Relaxed point defects in Ca3MoO6 (R-3)

Each is one defect in a periodic cell, named by the atoms that it adds and removes. Nearby atoms may have rearranged, and its site needn't be the most stable one. Unless it was free, the lattice is the bulk crystal's, which may come from another functional.

One O vacancy (Ca24Mo8O47, charge +2), loosely relaxed in r2SCAN:
79
Lattice="0 0 -10.9386 -9.3468 5.3964 -3.6462 9.3468 5.3964 -3.6462" pbc="T T T"
O 0.594 9.326 -17.148
Ca -1.464 8.936 -16.013
O -4.076 6.6 -15.378
O 5.303 6.624 -15.329
O 3.055 8.319 -15.348
O -0.937 9.611 -13.797
O 0.568 3.962 -13.47
O -1.563 5.597 -13.488
O 7.813 5.576 -13.464
O 0.93 6.616 -13.421
Ca -3.837 5.917 -13.201
Ca 5.545 5.892 -13.153
Ca 2.424 8.347 -13.209
Mo -4.684 2.711 -12.733
Mo 0.098 10.559 -12.567
Ca -1.482 3.569 -12.376
Ca -7.023 5.047 -12.36
Ca 2.318 5.037 -12.321
Ca -0.902 7.433 -12.279
O -3.122 7.887 -12.095
O -5.629 6.862 -12.044
O 3.736 6.856 -12.048
O 3.049 2.895 -11.719
O -3.716 4.004 -11.704
O 5.667 3.965 -11.7
O 0.633 9.203 -11.549
O -1.02 4.174 -10.229
O -7.826 5.148 -10.143
O 1.591 5.151 -10.123
O -0.588 6.901 -10.113
O 0.964 1.189 -9.814
O -4.079 6.683 -9.804
O 5.286 6.686 -9.775
O 3.145 8.292 -9.791
Ca 6.122 4.557 -9.552
Ca 2.357 3.009 -9.535
Ca -3.241 4.564 -9.526
Ca 0.907 8.509 -9.345
Mo -0.009 5.383 -9.089
Ca -0.916 2.254 -9.03
Ca 3.243 6.232 -8.682
Ca -6.091 6.291 -8.726
Ca -2.36 7.769 -8.692
O 4.104 4.126 -8.46
O -0.956 9.582 -8.468
O -3.104 2.483 -8.391
O -5.278 4.124 -8.435
O 7.805 5.775 -8.211
O 0.504 3.771 -8.089
O -1.604 5.603 -8.062
O 1.005 6.582 -7.991
Mo -4.67 2.706 -7.28
Mo 4.692 2.714 -7.311
Mo 0.009 10.767 -7.316
O -5.698 6.834 -6.555
O 3.713 6.813 -6.505
O -3.083 7.89 -6.528
O 3.163 2.953 -6.161
O -3.747 3.967 -6.165
O 5.658 3.95 -6.202
Ca 0.949 3.363 -5.918
Ca -2.329 5.762 -5.895
Ca 7.023 5.768 -5.884
Ca 1.484 7.239 -5.852
Ca -5.565 4.912 -5.071
Ca 3.852 4.893 -5.03
Ca -2.479 2.499 -4.946
O -0.919 4.171 -4.834
O -7.832 5.196 -4.834
O 1.567 5.207 -4.755
O -0.573 6.841 -4.771
O 0.887 1.35 -4.61
Mo -0.002 5.403 -3.651
O -5.299 4.179 -2.888
O 4.05 4.208 -2.854
O -3.052 2.495 -2.837
Ca 1.439 1.865 -2.271
Mo 4.658 2.702 -1.827
O -0.593 1.465 -1.094

One O vacancy (Ca24Mo8O47), loosely relaxed in r2SCAN:
79
Lattice="0 0 -10.9386 -9.3468 5.3964 -3.6462 9.3468 5.3964 -3.6462" pbc="T T T"
Mo -0.023 10.738 -18.141
O 0.721 9.293 -17.174
Ca -1.44 8.932 -15.994
O -4.041 6.602 -15.361
O 5.296 6.591 -15.353
O 3.07 8.299 -15.357
O -0.985 9.504 -13.828
O 7.762 5.701 -13.518
O 0.571 3.895 -13.426
O -1.546 5.606 -13.428
O 0.949 6.59 -13.433
Ca -3.802 5.912 -13.185
Ca 5.511 5.924 -13.173
Ca 2.335 8.425 -13.178
Mo -4.664 2.695 -12.751
Ca -6.989 5.044 -12.362
Ca -1.479 3.602 -12.337
Ca 2.322 5.032 -12.346
Ca -0.869 7.581 -12.347
O -5.637 6.871 -12.093
O 3.704 6.867 -12.065
O -3.142 7.884 -12.077
O 3.104 2.908 -11.686
O -3.695 3.985 -11.692
O 5.694 3.993 -11.728
O 0.619 9.293 -11.719
O -0.993 4.117 -10.169
O -7.744 5.183 -10.188
O 1.591 5.184 -10.173
O -0.621 6.921 -10.155
O 0.883 1.266 -9.827
O -4.093 6.663 -9.81
O 5.252 6.662 -9.799
O 3.127 8.305 -9.807
Ca 2.323 3.047 -9.529
Ca 6.132 4.545 -9.548
Ca -3.22 4.552 -9.522
Ca 0.868 8.661 -9.518
Mo -9.343 5.395 -9.118
Mo -0.001 5.418 -9.114
Ca -0.893 2.23 -8.678
Ca -6.134 6.246 -8.704
Ca 3.213 6.256 -8.706
Ca -2.347 7.776 -8.708
O -1.008 9.705 -8.464
O -3.153 2.486 -8.426
O -5.267 4.134 -8.431
O 4.085 4.135 -8.438
O -1.615 5.621 -8.069
O 7.736 5.602 -8.072
O 0.986 6.685 -8.066
O 0.607 3.923 -8.049
Mo -4.686 2.705 -7.286
Mo 4.663 2.696 -7.309
O -0.62 1.493 -6.522
O -5.637 6.825 -6.536
O 3.726 6.798 -6.53
O -3.041 7.893 -6.525
O 3.127 2.903 -6.174
O -3.727 3.925 -6.158
O 5.609 3.917 -6.16
Ca 0.866 3.203 -5.875
Ca -2.313 5.741 -5.886
Ca 6.939 5.723 -5.938
Ca 1.492 7.179 -5.876
Mo -4.656 8.094 -5.472
Ca -2.352 2.358 -5.045
Ca -5.557 4.879 -5.041
Ca 3.804 4.864 -5.043
O -0.957 4.167 -4.776
O 1.55 5.146 -4.767
O -7.787 5.179 -4.802
O -0.563 6.83 -4.79
O 0.984 1.265 -4.408
Mo 0.001 5.366 -3.628
O -5.261 4.186 -2.876
O 4.06 4.19 -2.869
O -3.016 2.486 -2.846
Ca 1.512 1.79 -2.202

One O vacancy (Ca24Mo8O47, charge +1, atomic moments summing to 0.9 μB), loosely relaxed in r2SCAN:
79
Lattice="0 0 -10.9386 -9.3468 5.3964 -3.6462 9.3468 5.3964 -3.6462" pbc="T T T"
O 0.603 9.321 -17.163
Ca -1.449 8.944 -15.97
O -4.075 6.597 -15.372
O 5.316 6.622 -15.337
O 3.065 8.304 -15.347
O -0.955 9.55 -13.784
O 0.565 3.961 -13.457
O -1.561 5.598 -13.496
O 7.812 5.569 -13.451
O 0.938 6.618 -13.421
Ca -3.836 5.911 -13.199
Ca 5.549 5.886 -13.156
Ca 2.398 8.373 -13.202
Mo -4.681 2.709 -12.739
Mo 0.119 10.522 -12.509
Ca -1.477 3.566 -12.378
Ca -7.038 5.044 -12.326
Ca 2.317 5.037 -12.329
Ca -0.891 7.47 -12.301
O 3.738 6.857 -12.052
O -3.122 7.865 -12.093
O -5.628 6.857 -12.045
O 3.042 2.889 -11.728
O -3.714 4.003 -11.702
O 5.656 3.966 -11.696
O 0.68 9.149 -11.523
O -1.025 4.177 -10.232
O -7.783 5.15 -10.151
O 1.593 5.148 -10.128
O -0.587 6.899 -10.107
O 0.968 1.183 -9.81
O -4.079 6.679 -9.796
O 5.284 6.683 -9.784
O 3.149 8.286 -9.778
Ca 2.356 3.001 -9.54
Ca -3.239 4.565 -9.521
Ca 6.158 4.557 -9.53
Ca 0.909 8.51 -9.332
Mo -0.012 5.376 -9.093
Ca -0.911 2.237 -9.027
Ca 3.25 6.219 -8.685
Ca -6.131 6.281 -8.75
Ca -2.361 7.771 -8.691
O 4.104 4.116 -8.471
O -0.961 9.585 -8.475
O -3.095 2.481 -8.387
O -5.271 4.123 -8.43
O 7.762 5.795 -8.199
O 0.51 3.759 -8.089
O -1.601 5.6 -8.054
O 1.013 6.564 -7.987
Mo -4.675 2.703 -7.277
Mo 4.696 2.711 -7.311
Mo 0.008 10.767 -7.323
O -5.685 6.831 -6.562
O 3.714 6.808 -6.509
O -3.075 7.891 -6.523
O 3.17 2.964 -6.165
O 5.663 3.95 -6.203
O -3.742 3.963 -6.169
Ca 0.956 3.348 -5.9
Ca -2.328 5.766 -5.881
Ca 7.042 5.771 -5.929
Ca 1.487 7.236 -5.849
Ca -5.563 4.916 -5.073
Ca -2.455 2.478 -4.951
Ca 3.858 4.892 -5.035
O -0.921 4.171 -4.845
O -7.827 5.198 -4.847
O -0.563 6.841 -4.785
O 1.579 5.21 -4.744
O 0.893 1.402 -4.601
Mo 0.002 5.4 -3.652
O -5.306 4.174 -2.886
O 4.049 4.21 -2.859
O -3.059 2.512 -2.839
Ca 1.424 1.851 -2.314
Mo 4.659 2.701 -1.83
O -0.597 1.468 -1.095

La in place of one Ca atom (Ca23LaMo8O48, atomic moments summing to 0.9 μB), loosely relaxed in r2SCAN:
80
Lattice="0 0 -10.9386 -9.3468 5.3964 -3.6462 9.3468 5.3964 -3.6462" pbc="T T T"
O 0.597 9.345 -17.088
Ca -1.466 8.933 -15.993
O -4.047 6.593 -15.359
O 5.287 6.602 -15.354
O 3.071 8.313 -15.354
Mo -0.007 5.402 -14.579
O -0.988 9.54 -13.82
O 7.792 5.566 -13.458
O 0.581 3.955 -13.449
O -1.541 5.621 -13.437
O 0.945 6.63 -13.442
Ca -3.805 5.915 -13.179
Ca 5.502 5.878 -13.189
Ca 2.349 8.435 -13.195
Mo -4.669 2.701 -12.762
Mo 0.012 10.776 -12.714
Ca -1.46 3.559 -12.352
Ca 2.318 5.05 -12.354
Ca -0.88 7.587 -12.363
Ca -7 5.054 -12.348
O -5.617 6.869 -12.072
O 3.693 6.866 -12.078
O -3.13 7.883 -12.07
O 3.066 2.91 -11.713
O -3.689 3.992 -11.712
O 5.654 3.972 -11.707
O 0.627 9.289 -11.707
Mo 4.636 8.092 -10.936
O -0.99 4.118 -10.165
O -7.769 5.204 -10.177
O 1.61 5.187 -10.17
O -0.61 6.894 -10.181
O 0.987 1.203 -9.806
O -4.087 6.661 -9.79
O 5.273 6.658 -9.819
O 3.128 8.304 -9.787
Ca 0.887 8.592 -9.552
Ca 2.395 3.04 -9.544
Ca 6.134 4.548 -9.531
Ca -3.252 4.558 -9.538
Mo 0.024 5.445 -9.115
La -0.875 2.172 -8.691
Ca 3.238 6.248 -8.693
Ca -6.13 6.26 -8.697
Ca -2.36 7.751 -8.7
O -3.182 2.467 -8.51
O -0.942 9.543 -8.481
O -5.291 4.14 -8.432
O 4.099 4.144 -8.433
O -1.588 5.602 -8.061
O 0.998 6.702 -8.061
O 0.667 3.919 -8.045
O 7.746 5.61 -8.048
Mo 4.679 2.705 -7.288
Mo 0.025 10.72 -7.345
O -0.635 1.56 -6.463
O -5.665 6.799 -6.518
O 3.689 6.813 -6.524
O -3.07 7.877 -6.531
O 3.141 2.923 -6.154
O -3.708 3.917 -6.189
O 5.633 3.931 -6.15
Ca -2.322 5.734 -5.892
Ca 7.015 5.745 -5.871
Ca 1.469 7.24 -5.868
Ca 0.889 3.227 -5.832
Mo -4.674 8.086 -5.475
Ca -5.523 4.881 -5.064
Ca 3.809 4.886 -5.059
Ca -2.362 2.367 -5.035
O -0.96 4.181 -4.774
O -7.789 5.152 -4.815
O 1.546 5.19 -4.766
O -0.586 6.834 -4.785
O 0.996 1.276 -4.388
O -3.058 2.483 -2.867
O -5.286 4.189 -2.885
O 4.042 4.177 -2.888
Ca 1.459 1.846 -2.212
O -0.595 1.436 -1.086

La in place of one Ca atom (Ca53LaMo18O108, charge +1), loosely relaxed in r2SCAN:
180
Lattice="4.6734 -8.0946 10.9386 -9.3468 0 10.9386 -4.6734 -8.0946 -10.9386" pbc="T T T"
O -5.656 -9.344 -6.527
O -3.098 -8.295 -6.525
O -5.304 -6.54 -6.472
Mo -4.662 -8.123 -5.415
O -4.058 -9.597 -4.4
O -6.277 -7.882 -4.408
O -3.682 -6.827 -4.397
O -1.538 -10.575 -2.511
O -8.384 -9.571 -2.52
O -4.095 -4.142 -2.521
Ca -3.805 -10.292 -2.213
Ca -7.002 -7.753 -2.228
Ca -3.21 -6.252 -2.225
Ca -1.463 -12.632 -1.411
Ca -7.017 -11.133 -1.41
Ca -10.199 -8.615 -1.415
Ca -0.871 -8.599 -1.421
Ca -6.134 -4.544 -1.407
Ca -2.358 -3.056 -1.418
O -12.483 -8.335 -1.168
O -0.94 -1.249 -1.17
O -0.584 -14.76 -1.087
O -5.626 -9.318 -1.128
O -3.138 -8.314 -1.126
O -5.256 -6.657 -1.133
O -3.688 -12.209 -0.769
O -8.736 -6.891 -0.768
O -1.601 -5.186 -0.771
Mo -4.678 -8.088 0.004
O -0.987 -12.069 0.779
O -7.748 -11.004 0.765
O -9.97 -9.301 0.766
O -0.612 -9.282 0.769
O -5.661 -3.99 0.767
O -3.075 -2.911 0.763
O -4.096 -9.525 1.146
O -6.214 -7.877 1.133
O -3.719 -6.87 1.136
Ca -3.25 -11.628 1.396
Ca -8.483 -7.582 1.409
Ca -2.327 -5.056 1.405
Mo -9.345 -10.797 1.819
Mo 0.023 -10.73 1.821
Mo -4.682 -2.71 1.82
La -0.874 -14.027 2.243
Ca -6.143 -9.935 2.239
Ca -11.674 -8.442 2.243
Ca -2.356 -8.431 2.248
Ca -5.543 -5.909 2.24
Ca -1.475 -1.868 2.245
O -3.184 -13.717 2.446
O -5.279 -12.056 2.516
O -10.298 -6.619 2.52
O -0.952 -6.622 2.514
O -7.812 -5.612 2.514
O -0.581 -3.963 2.51
O -8.729 -12.287 2.879
O 0.652 -12.278 2.886
O -10.954 -10.582 2.874
O -1.583 -10.599 2.875
O -8.369 -9.511 2.876
O 0.989 -9.488 2.88
O -4.055 -4.195 2.874
O -6.28 -2.493 2.876
O -3.696 -1.422 2.875
Mo 0 -5.399 3.65
Mo -4.724 -13.491 3.658
Mo -9.337 -5.394 3.655
O -5.66 -9.379 4.414
O -3.069 -8.313 4.415
O -5.29 -6.604 4.414
O -3.718 -12.275 4.748
O -4.089 -14.921 4.764
O -6.223 -13.277 4.791
O -8.761 -6.836 4.782
O 0.581 -6.832 4.783
O -10.877 -5.181 4.788
O -1.538 -5.182 4.778
O -8.388 -4.172 4.783
O 0.949 -4.168 4.782
Ca -11.668 -10.455 5.041
Ca -3.218 -0.852 5.05
Ca -8.494 -12.976 5.059
Ca 0.887 -12.962 5.105
Ca -2.328 -10.451 5.053
Ca -7.888 -8.951 5.052
Ca 1.465 -8.939 5.074
Ca -3.809 -4.888 5.05
Ca -6.995 -2.357 5.051
Mo -4.677 -8.095 5.469
Ca -6.139 -15.347 5.894
Ca -2.359 -13.821 5.906
Ca -5.539 -11.294 5.885
Ca -10.799 -7.236 5.883
Ca -1.465 -7.242 5.882
Ca -7.016 -5.741 5.885
Ca 2.321 -5.737 5.89
Ca -10.215 -3.205 5.877
Ca -0.873 -3.224 5.886
O -3.134 -2.913 6.147
O -10.309 -12.014 6.158
O -0.961 -12.005 6.165
O -7.812 -11.01 6.16
O 1.538 -10.993 6.172
O -9.937 -9.356 6.153
O -0.584 -9.351 6.16
O -5.625 -3.923 6.157
O -5.252 -1.26 6.157
O -4.054 -9.596 6.518
O -6.277 -7.888 6.523
O -3.69 -6.816 6.522
Mo -9.35 -10.79 7.287
Mo -0.009 -10.783 7.301
Mo -4.666 -2.704 7.286
O -5.663 -14.776 8.064
O -3.07 -13.707 8.069
O -5.291 -12 8.055
O -10.334 -6.682 8.06
O -0.985 -6.675 8.057
O -7.743 -5.606 8.06
O 1.608 -5.61 8.071
O -9.969 -3.912 8.053
O -0.612 -3.901 8.061
O -8.773 -12.232 8.425
O -1.541 -10.578 8.433
O -8.398 -9.57 8.422
O 0.95 -9.567 8.437
O -4.084 -4.137 8.422
O -6.199 -2.488 8.426
Ca -7.887 -14.334 8.702
Ca -3.812 -10.282 8.7
Ca -7.002 -7.754 8.697
Ca 2.334 -7.746 8.708
Ca -3.217 -6.253 8.697
Ca -8.461 -2.23 8.659
Mo -4.674 -13.491 9.115
Mo -9.345 -5.4 9.111
Mo -0.007 -5.401 9.115
Ca -7.022 -11.135 9.521
Ca -0.877 -8.607 9.531
Ca -6.128 -4.546 9.533
O -5.635 -9.32 9.805
O -3.144 -8.311 9.8
O -5.26 -6.659 9.802
O -6.284 -13.275 10.16
O -3.695 -12.213 10.17
O -8.73 -6.896 10.164
O 0.609 -6.894 10.169
O -1.604 -5.183 10.168
O -8.363 -4.117 10.167
Mo -4.677 -8.095 10.934
Mo -9.325 -0.073 10.882
O -7.752 -11.005 11.708
O -0.635 -9.311 11.704
O -5.658 -3.984 11.708
O -8.362 -14.992 12.052
O -4.097 -9.536 12.069
O -6.213 -7.881 12.074
O 3.127 -7.934 12.053
O -3.723 -6.874 12.069
O -8.763 -1.444 12.068
Ca -6.952 -13.148 12.333
Ca -3.214 -11.648 12.344
Ca -8.472 -7.552 12.336
Ca 0.827 -7.613 12.336
Ca -2.34 -5.057 12.336
Ca -7.884 -3.56 12.347
Ca -6.121 -9.934 13.184
Ca -2.362 -8.445 13.177
Ca -5.537 -5.911 13.181
O -5.25 -12.049 13.456
O -0.981 -6.624 13.461
O -7.807 -5.609 13.455
O -5.666 -9.369 15.356
O -3.072 -8.303 15.357
O -5.293 -6.599 15.361
Mo -4.674 -8.092 16.41
O -4.054 -9.593 17.455
O -6.273 -7.881 17.474
O -3.688 -6.812 17.469

One interstitial Ag atom (AgCa24Mo8O48, charge +1), loosely relaxed in r2SCAN:
81
Lattice="0 0 -10.9386 -9.3468 5.3964 -3.6462 9.3468 5.3964 -3.6462" pbc="T T T"
O 0.59 9.328 -17.104
Mo 4.661 8.092 -16.396
Ca -1.641 8.942 -16.159
O -4.068 6.614 -15.373
O 5.267 6.591 -15.352
O 3.079 8.312 -15.302
Ag 0.673 8.581 -14.81
O -1.053 9.557 -13.829
O 0.586 3.964 -13.463
O -1.524 5.607 -13.474
O 7.797 5.625 -13.47
O 0.973 6.634 -13.459
Ca -3.791 5.915 -13.198
Ca 5.52 5.924 -13.189
Ca 2.501 8.448 -12.939
Ca -1.471 3.543 -12.35
Ca -6.947 5.093 -12.369
Ca 2.341 5.066 -12.361
Ca -0.881 7.573 -12.336
O -5.609 6.889 -12.11
O -3.13 7.884 -12.087
O 3.782 6.844 -12
O 3.031 2.902 -11.723
O -3.69 3.984 -11.715
O 5.608 3.982 -11.739
O 0.615 9.3 -11.71
O -0.984 4.087 -10.188
O 1.592 5.157 -10.211
O -0.632 6.875 -10.193
O -7.711 5.195 -10.131
O 0.954 1.205 -9.793
O -4.087 6.655 -9.838
O 3.151 8.314 -9.842
O 5.311 6.666 -9.747
Ca -3.201 4.545 -9.551
Ca 6.127 4.528 -9.562
Ca 2.343 3.04 -9.539
Ca 0.862 8.601 -9.53
Mo -0.007 5.371 -9.167
Ca -0.856 2.163 -8.681
Ca 3.228 6.242 -8.75
Ca -6.09 6.27 -8.707
Ca -2.349 7.737 -8.738
O -3.108 2.484 -8.412
O 4.092 4.139 -8.45
O -5.153 4.175 -8.352
O -0.959 9.548 -8.397
O 1.013 6.679 -8.155
O 0.622 3.904 -8.079
O -1.586 5.602 -8.078
O 7.775 5.597 -8.016
Mo 4.681 2.71 -7.314
Mo -4.578 2.696 -7.23
O -3.14 7.856 -6.584
O -0.609 1.5 -6.487
O -5.705 6.791 -6.518
O 3.691 6.823 -6.544
O 3.142 2.913 -6.177
O 5.628 3.923 -6.174
O -3.685 3.899 -6.07
Ca 1.459 7.145 -6.056
Ca 0.889 3.221 -5.925
Ca -2.338 5.738 -5.91
Ca 7.001 5.727 -5.838
Mo 0.009 0.056 -5.39
Ca -5.55 4.873 -5.05
Ca 3.804 4.878 -5.067
Ca -2.321 2.352 -4.985
O -0.938 4.169 -4.799
O -7.814 5.171 -4.779
O 1.532 5.184 -4.805
O -0.607 6.824 -4.831
O 0.997 1.307 -4.4
Mo 0 5.353 -3.663
Mo -9.34 5.397 -3.647
O -5.293 4.188 -2.874
O 4.023 4.186 -2.895
O -3.061 2.474 -2.843
Ca 1.451 1.841 -2.214
Mo 4.612 2.685 -1.842
O -0.575 1.427 -1.14

One interstitial Ag atom (AgCa24Mo8O48, charge +3), loosely relaxed in r2SCAN:
81
Lattice="0 0 -10.9386 -9.3468 5.3964 -3.6462 9.3468 5.3964 -3.6462" pbc="T T T"
O 0.53 9.358 -17.181
Ca -1.667 9.012 -16.257
O -0.432 7.123 -15.529
O -4.053 6.617 -15.366
O 5.207 6.668 -15.385
O 2.489 8.289 -15.252
Ag 0.597 8.757 -14.706
Mo 0.1 5.327 -14.463
O -1.074 9.479 -13.884
O 7.77 5.684 -13.564
O -1.518 5.557 -13.466
O 0.633 3.921 -13.417
O 0.977 6.561 -13.319
Ca -3.797 5.949 -13.193
Ca 5.514 5.957 -13.207
Ca 2.516 8.354 -12.919
Ca -6.958 5.085 -12.468
Ca -1.406 3.537 -12.272
Ca 2.408 5.03 -12.271
Ca -0.924 7.514 -12.298
O -5.623 6.871 -12.08
O -3.146 7.894 -12.094
O 3.813 6.816 -11.962
O 5.606 4.013 -11.778
O 3.061 2.867 -11.709
O -3.747 3.909 -11.74
O 0.566 9.31 -11.726
O -7.884 5.003 -10.28
O -0.993 4.085 -10.158
O 1.603 5.146 -10.172
O -0.63 6.858 -10.176
O 0.944 1.224 -9.854
O -4.067 6.642 -9.85
O 3.163 8.323 -9.84
O 5.332 6.695 -9.709
Ca 6.062 4.502 -9.614
Ca 2.338 3.033 -9.518
Ca -3.19 4.531 -9.536
Ca 0.87 8.58 -9.52
Mo -0.001 5.377 -9.122
Ca 3.22 6.241 -8.756
Ca -0.845 2.16 -8.7
Ca -6.01 6.252 -8.698
Ca -2.342 7.72 -8.739
O -0.957 9.544 -8.458
O -3.088 2.479 -8.379
O -5.163 4.145 -8.381
O 4.087 4.138 -8.434
O 0.623 3.882 -8.068
O 7.712 5.59 -8.061
O 1.021 6.674 -8.144
O -1.562 5.601 -8.031
Mo 4.672 2.708 -7.303
Mo -4.571 2.703 -7.216
O -3.127 7.849 -6.585
O -0.567 1.464 -6.477
O -5.68 6.786 -6.536
O 3.697 6.861 -6.527
O 3.137 2.894 -6.156
O 5.607 3.916 -6.152
O -3.666 3.949 -6.093
Ca 1.432 7.179 -6.027
Ca 0.904 3.273 -5.936
Ca 7.034 5.647 -5.845
Ca -2.309 5.798 -5.849
Mo -0.041 0.082 -5.285
Ca -2.26 2.429 -5.121
Ca -5.537 4.887 -5.072
Ca 3.786 4.879 -5.054
O -0.903 4.307 -4.801
O -7.796 5.167 -4.804
O 1.527 5.205 -4.76
O 1.059 1.254 -4.439
O -2.964 2.451 -2.944
O -5.29 4.144 -2.867
O 4.022 4.176 -2.9
Ca 1.503 1.814 -2.202
Mo -4.488 2.664 -2.019
Mo 4.623 2.687 -1.851
O -0.57 1.417 -1.251
Mo 0.008 0.014 -0.046

One interstitial Ag atom (AgCa24Mo8O48, atomic moments summing to 0.9 μB), loosely relaxed in r2SCAN:
81
Lattice="0 0 -10.9386 -9.3468 5.3964 -3.6462 9.3468 5.3964 -3.6462" pbc="T T T"
O 0.617 9.329 -17.113
Mo 4.665 8.095 -16.394
Ca -1.639 8.94 -16.161
O -4.073 6.609 -15.371
O 5.276 6.582 -15.357
O 3.13 8.324 -15.274
Ag 0.659 8.567 -14.806
Mo -9.335 5.399 -14.582
O -1.074 9.551 -13.823
O -1.525 5.626 -13.478
O 7.795 5.624 -13.455
O 0.584 3.944 -13.442
O 0.992 6.666 -13.434
Ca -3.784 5.912 -13.199
Ca 5.522 5.922 -13.189
Ca 2.489 8.446 -12.933
Ca -1.453 3.55 -12.371
Ca -6.949 5.088 -12.359
Ca 2.32 5.066 -12.379
Ca -0.873 7.572 -12.339
O -5.608 6.887 -12.111
O -3.132 7.883 -12.083
O 3.787 6.843 -11.999
O 3.031 2.9 -11.724
O -3.671 4 -11.724
O 5.607 3.98 -11.738
O 0.607 9.297 -11.702
O -0.985 4.087 -10.19
O 1.592 5.158 -10.21
O -0.639 6.878 -10.188
O -7.697 5.168 -10.147
O 0.962 1.207 -9.786
O -4.093 6.653 -9.831
O 3.144 8.313 -9.843
O 5.308 6.668 -9.743
Ca -3.205 4.543 -9.558
Ca 6.129 4.534 -9.55
Ca 2.344 3.04 -9.541
Ca 0.856 8.607 -9.528
Mo -0.009 5.369 -9.165
Ca -0.854 2.16 -8.685
Ca 3.225 6.245 -8.75
Ca -6.115 6.261 -8.715
Ca -2.351 7.734 -8.732
O -3.104 2.487 -8.414
O 4.087 4.141 -8.448
O -0.966 9.544 -8.386
O -5.154 4.175 -8.349
O 1.013 6.681 -8.155
O 0.624 3.903 -8.078
O -1.589 5.597 -8.077
O 7.751 5.606 -8.001
Mo 4.679 2.708 -7.31
Mo -4.578 2.696 -7.228
O -3.141 7.853 -6.582
O -0.608 1.491 -6.506
O -5.704 6.792 -6.525
O 3.691 6.825 -6.545
O 3.14 2.914 -6.179
O 5.625 3.921 -6.17
O -3.689 3.899 -6.066
Ca 1.452 7.144 -6.052
Ca 0.874 3.217 -5.901
Ca -2.319 5.728 -5.893
Ca 7.009 5.729 -5.84
Mo -0.007 0.045 -5.402
Ca -5.555 4.876 -5.056
Ca 3.797 4.882 -5.067
Ca -2.306 2.352 -4.978
O -0.602 6.85 -4.873
O -0.942 4.145 -4.821
O -7.812 5.176 -4.797
O 1.54 5.193 -4.81
O 1 1.321 -4.414
Mo 0.002 5.365 -3.666
O -5.293 4.185 -2.878
O 4.025 4.189 -2.897
O -3.052 2.477 -2.836
Ca 1.434 1.844 -2.238
Mo 4.609 2.682 -1.843
O -0.581 1.428 -1.13

One interstitial Ag atom (AgCa24Mo8O48, charge +2, atomic moments summing to 0.9 μB), relaxed in r2SCAN:
81
Lattice="0 0 -10.9386 -9.3468 5.3964 -3.6462 9.3468 5.3964 -3.6462" pbc="T T T"
O 0.577 9.346 -17.137
Ca -1.656 8.979 -16.227
O -0.504 6.989 -15.655
O -4.056 6.619 -15.376
O 5.228 6.603 -15.343
O 2.959 8.297 -15.348
Ag 0.633 8.683 -14.78
Mo 0.06 5.335 -14.524
O -1.065 9.507 -13.837
O -1.514 5.586 -13.472
O 7.787 5.659 -13.515
O 0.608 3.949 -13.43
O 0.995 6.612 -13.414
Ca -3.794 5.915 -13.198
Ca 5.515 5.938 -13.191
Ca 2.531 8.4 -12.952
Ca -6.944 5.102 -12.449
Ca -1.493 3.53 -12.321
Ca 2.383 5.051 -12.308
Ca -0.897 7.539 -12.317
O -5.613 6.882 -12.103
O -3.135 7.885 -12.095
O 3.799 6.832 -11.973
O 5.61 3.995 -11.764
O 3.046 2.879 -11.718
O -3.737 3.962 -11.697
O 0.599 9.305 -11.715
O -0.989 4.091 -10.179
O -7.81 5.039 -10.244
O 1.599 5.153 -10.191
O -0.627 6.872 -10.185
O 0.945 1.222 -9.829
O -4.076 6.651 -9.846
O 3.165 8.32 -9.839
O 5.334 6.684 -9.723
Ca 6.08 4.508 -9.6
Ca 2.34 3.038 -9.531
Ca -3.194 4.544 -9.536
Ca 0.871 8.588 -9.52
Mo -0.006 5.371 -9.15
Ca -0.853 2.158 -8.684
Ca -6.047 6.248 -8.719
Ca 3.229 6.244 -8.748
Ca -2.343 7.733 -8.748
O 4.092 4.136 -8.451
O -3.099 2.483 -8.399
O -5.156 4.16 -8.364
O -0.964 9.555 -8.418
O 0.618 3.889 -8.076
O -1.571 5.607 -8.055
O 1.017 6.675 -8.147
O 7.742 5.585 -8.018
Mo 4.68 2.708 -7.316
Mo -4.564 2.702 -7.215
O -3.135 7.856 -6.595
O -0.596 1.469 -6.466
O -5.692 6.791 -6.541
O 3.695 6.812 -6.546
O 3.136 2.894 -6.178
O 5.615 3.919 -6.17
O -3.661 3.932 -6.083
Ca 1.465 7.16 -6.05
Ca 0.891 3.243 -5.939
Ca -2.301 5.786 -5.873
Ca 6.965 5.724 -5.809
Mo 4.641 8.088 -5.472
Mo -0.035 0.067 -5.311
Ca -5.538 4.88 -5.066
Ca 3.792 4.866 -5.061
Ca -2.329 2.406 -4.976
O -0.918 4.248 -4.8
O -7.807 5.173 -4.797
O 1.528 5.186 -4.788
O 1.051 1.268 -4.439
O -5.289 4.182 -2.888
O 4.015 4.18 -2.892
O -3.084 2.47 -2.839
Ca 1.481 1.829 -2.21
Mo 4.618 2.681 -1.853
O -0.572 1.426 -1.198
Mo 0.004 0.013 -0.032
